Relaxed structures from a DFT study of the aqueous oxidation of the Si-Ge bond of Si(GeH3)2F-GeH3 (a cluster model of SiGe) by H2O2; 3 further explicit waters, multistep oxidation

They can include metastable forms and fragments. Learned potentials proposed many of the starting structures.

The reactants' complex (1 F, 3 Ge, 17 H, 5 O and 1 Si atoms, singlet), relaxed in B3LYP-D4 in a continuum of water:
27
pbc="F F F"
F -3.507 -0.238 -1.454
Si -1.862 -0.172 -1.175
Ge -1.181 -2.47 -1.225
Ge -1.7 0.862 0.984
Ge -1.022 1.17 -2.977
O 0.937 0.049 -0.878
O 1.956 -0.938 -0.631
O 1.354 -1.596 1.945
O 1.977 0.975 2.82
O 2.052 2.134 0.347
H -0.108 -2.726 -2.301
H -2.409 -3.35 -1.554
H -0.625 -2.925 0.139
H -1.059 -0.079 2.021
H -3.122 1.214 1.48
H -0.88 2.165 0.935
H -2.207 1.744 -3.787
H -0.188 2.356 -2.453
H -0.145 0.341 -3.937
H 1.327 0.877 -0.469
H 1.744 -1.245 0.289
H 0.414 -1.839 1.989
H 1.831 -2.35 2.327
H 1.245 1.311 3.359
H 1.72 0.052 2.593
H 2.018 1.793 1.278
H 1.439 2.884 0.333

The products' complex (1 F, 3 Ge, 17 H, 5 O and 1 Si atoms, singlet), relaxed in B3LYP-D4 in a continuum of water:
27
pbc="F F F"
F 0.826 -0.335 -1.662
Si -0.28 0.804 -1.204
Ge -1.536 1.298 -3.188
Ge 0.963 2.634 -0.272
Ge -2.646 -1.005 0.01
O -1.195 0.13 -0.033
O 0.268 -2.813 1.888
O 2.316 -1.963 0.229
O 2.72 0.114 2.002
O -0.003 -0.137 2.53
H -2.707 2.241 -2.847
H -0.624 2.001 -4.214
H -2.101 0.014 -3.827
H 2.474 2.325 -0.282
H 0.721 3.905 -1.109
H 0.517 2.903 1.177
H -2.091 -2.41 -0.255
H -3.194 -0.823 1.427
H -3.592 -0.511 -1.091
H -0.523 -3.07 1.389
H 0.085 -1.889 2.193
H 1.874 -1.517 -0.513
H 1.578 -2.353 0.757
H 2.956 0.912 1.506
H 2.676 -0.604 1.323
H -0.432 0.085 1.679
H 0.951 0.065 2.385

An intermediate (1 F, 3 Ge, 17 H, 5 O and 1 Si atoms, singlet), relaxed in B3LYP-D4 in a continuum of water:
27
pbc="F F F"
F -1.563 -1.258 -2.334
Si -1.02 -0.818 -0.703
Ge 0.744 -2.448 -0.879
Ge -0.648 1.435 -1.448
Ge -3.158 -1.417 0.207
O -1.036 0.575 1.744
O -0.306 -0.478 1.051
O 3.017 0.655 -1.109
O 0.956 2.476 2.391
O 2.031 0.392 1.277
H 1.642 -2.631 0.367
H 1.687 -2.083 -2.055
H 0.154 -3.838 -1.219
H -1.959 2.093 -1.946
H -0.027 2.4 -0.413
H 0.31 1.436 -2.669
H -3.662 -2.746 -0.409
H -3.17 -1.603 1.744
H -4.244 -0.362 -0.12
H 2.511 1.299 -1.632
H 2.884 -0.19 -1.571
H 0.115 1.985 2.254
H -1.453 0.087 2.476
H 1.814 1.297 1.679
H 2.418 0.53 0.345
H 0.887 3.256 1.817
H 1.075 -0.04 1.157
